Relaxed surfaces of La (P63/mmc)

Miller indices refer to the conventional cell with roughly a = 3.8 Å, c = 12.3 Å. A slab's termination, or an adsorbate's site, needn't be the most stable one. Unless it was free, the lattice is the bulk crystal's, which may come from another functional.

A (0001) slab (La4), relaxed in r2SCAN with the first 2 atoms held:
4
Lattice="3.7813 0 0 -1.8907 3.2747 0 0 0 24.6674" pbc="T T F"
La 1.891 1.092 10.829
La 0 0 13.838
La 0 0 7.969
La 0 2.183 16.647

A (10-12) slab (La20), relaxed in r2SCAN:
20
Lattice="3.7813 0 0 0 13.703 0 0 0 28.1047" pbc="T T F"
La 1.891 2.139 7.897
La 0 5.086 8.483
La 1.891 12.153 8.57
La 1.891 8.425 8.891
La 0 0.599 10.696
La 1.891 3.777 11.25
La 0 10.507 11.177
La 0 6.873 11.657
La 1.891 12.725 13.487
La 0 2.156 14.052
La 1.891 9.007 14.052
La 1.891 5.29 14.618
La 0 11.142 16.447
La 1.891 0.535 16.855
La 0 7.508 16.927
La 0 3.713 17.409
La 1.891 9.59 19.214
La 1.891 5.862 19.535
La 0 12.929 19.622
La 1.891 2.173 20.208

A (10-10) slab (La20), relaxed in r2SCAN:
20
Lattice="3.7813 0 0 0 12.0365 0 0 0 30.922" pbc="T T F"
La 0 9.027 7.998
La 1.891 6.024 8.999
La 1.891 12.031 8.999
La 0 3.009 10.118
La 1.891 9.027 11.126
La 0 6.046 12.099
La 0 12.009 12.099
La 1.891 3.009 13.241
La 0 9.027 14.41
La 1.891 0 15.461
La 1.891 6.018 15.461
La 0 3.009 16.512
La 1.891 9.027 17.681
La 0 0.028 18.823
La 0 5.991 18.823
La 1.891 3.009 19.796
La 0 9.027 20.804
La 1.891 0.006 21.923
La 1.891 6.012 21.923
La 0 3.009 22.924

A (10-11) slab (La40), relaxed in r2SCAN:
40
Lattice="3.7813 0 0 0 24.948 0 0 0 31.4393" pbc="T T F"
La 0 0.185 8.328
La 0 21.56 9.225
La 1.891 9.072 9.299
La 0 5.905 9.498
La 1.891 18.161 9.549
La 1.891 2.654 9.744
La 0 15.081 9.691
La 1.891 23.981 11.125
La 0 11.647 11.161
La 0 8.146 12.324
La 1.891 20.546 12.251
La 1.891 5.012 12.488
La 0 17.406 12.535
La 0 1.797 12.748
La 1.891 14.254 12.807
La 1.891 10.729 14.123
La 0 23.178 14.176
La 1.891 7.306 15.518
La 0 19.738 15.482
La 0 4.088 15.72
La 1.891 16.562 15.72
La 1.891 0.87 15.921
La 0 13.385 15.958
La 0 9.945 17.263
La 1.891 22.394 17.316
La 1.891 18.87 18.632
La 0 6.378 18.692
La 0 15.717 18.904
La 1.891 3.164 18.952
La 0 0.03 19.116
La 1.891 12.578 19.189
La 1.891 9.142 20.314
La 0 21.476 20.279
La 1.891 5.521 21.695
La 0 18.043 21.748
La 0 2.27 21.941
La 1.891 14.962 21.89
La 1.891 24.052 22.141
La 0 11.564 22.214
La 0 7.991 23.111

A (10-13) slab (La48), relaxed in r2SCAN:
48
Lattice="3.7813 0 0 0 31.0736 0 0 0 30.8618" pbc="T T F"
La 0 4.044 8.294
La 1.891 7.312 8.813
La 1.891 11.277 9.238
La 1.891 15.158 9.25
La 0 23.005 9.227
La 0 26.804 9.432
La 0 30.764 9.38
La 0 18.257 10.179
La 1.891 2.361 10.767
La 0 9.131 11.441
La 0 5.478 11.544
La 0 13.054 11.688
La 1.891 21.218 11.726
La 1.891 24.785 11.724
La 1.891 28.645 11.906
La 1.891 16.166 12.615
La 0 0.389 13.205
La 0 18.947 13.846
La 1.891 3.467 14.126
La 1.891 7.25 14.149
La 1.891 10.975 14.105
La 0 22.898 14.323
La 0 26.569 14.389
La 0 14.086 15.2
La 1.891 29.425 15.662
La 1.891 16.942 16.473
La 1.891 20.613 16.539
La 0 5.187 16.713
La 0 8.971 16.736
La 0 1.463 16.757
La 1.891 24.565 17.015
La 1.891 12.049 17.656
La 0 27.345 18.247
La 0 14.866 18.955
La 0 18.726 19.138
La 0 22.293 19.135
La 1.891 30.457 19.174
La 1.891 6.96 19.318
La 1.891 3.306 19.42
La 0 10.077 20.095
La 1.891 25.254 20.683
La 1.891 16.707 21.43
La 1.891 12.747 21.482
La 0 1.161 21.623
La 1.891 20.506 21.635
La 0 28.353 21.612
La 0 5.125 22.048
La 1.891 8.394 22.568

A (20-21) slab (La56), relaxed in r2SCAN:
56
Lattice="3.7813 0 0 0 48.5894 0 0 0 26.9969" pbc="T T F"
La 0 33.223 8.095
La 1.891 9.143 8.207
La 0 0.304 8.284
La 0 6.042 8.81
La 1.891 30.069 8.779
La 1.891 2.909 9.414
La 0 27.027 9.369
La 1.891 36.078 9.405
La 0 12.028 9.5
La 0 45.407 9.547
La 1.891 21.11 9.802
La 1.891 42.096 10.321
La 0 17.977 10.377
La 0 39.012 10.893
La 1.891 14.85 11.142
La 1.891 32.879 11.195
La 1.891 48.024 11.199
La 0 8.787 11.305
La 0 23.91 11.338
La 1.891 5.711 11.84
La 0 29.797 11.837
La 0 2.438 12.4
La 0 35.748 12.452
La 1.891 11.579 12.558
La 1.891 26.717 12.571
La 1.891 44.806 12.712
La 0 20.641 12.931
La 1.891 17.532 13.529
La 0 41.66 13.468
La 1.891 38.551 14.066
La 0 14.386 14.285
La 0 32.474 14.426
La 0 47.612 14.439
La 1.891 23.443 14.545
La 1.891 8.164 14.597
La 0 4.891 15.157
La 1.891 29.395 15.16
La 1.891 1.815 15.692
La 1.891 35.282 15.659
La 0 11.168 15.798
La 0 26.313 15.802
La 0 44.342 15.855
La 1.891 20.179 16.104
La 1.891 41.215 16.62
La 0 17.096 16.676
La 0 38.082 17.195
La 1.891 13.785 17.45
La 1.891 47.164 17.497
La 0 7.693 17.583
La 0 23.114 17.592
La 1.891 32.165 17.628
La 1.891 4.561 18.187
La 0 29.123 18.218
La 1.891 10.299 18.713
La 0 1.46 18.79
La 1.891 25.969 18.902
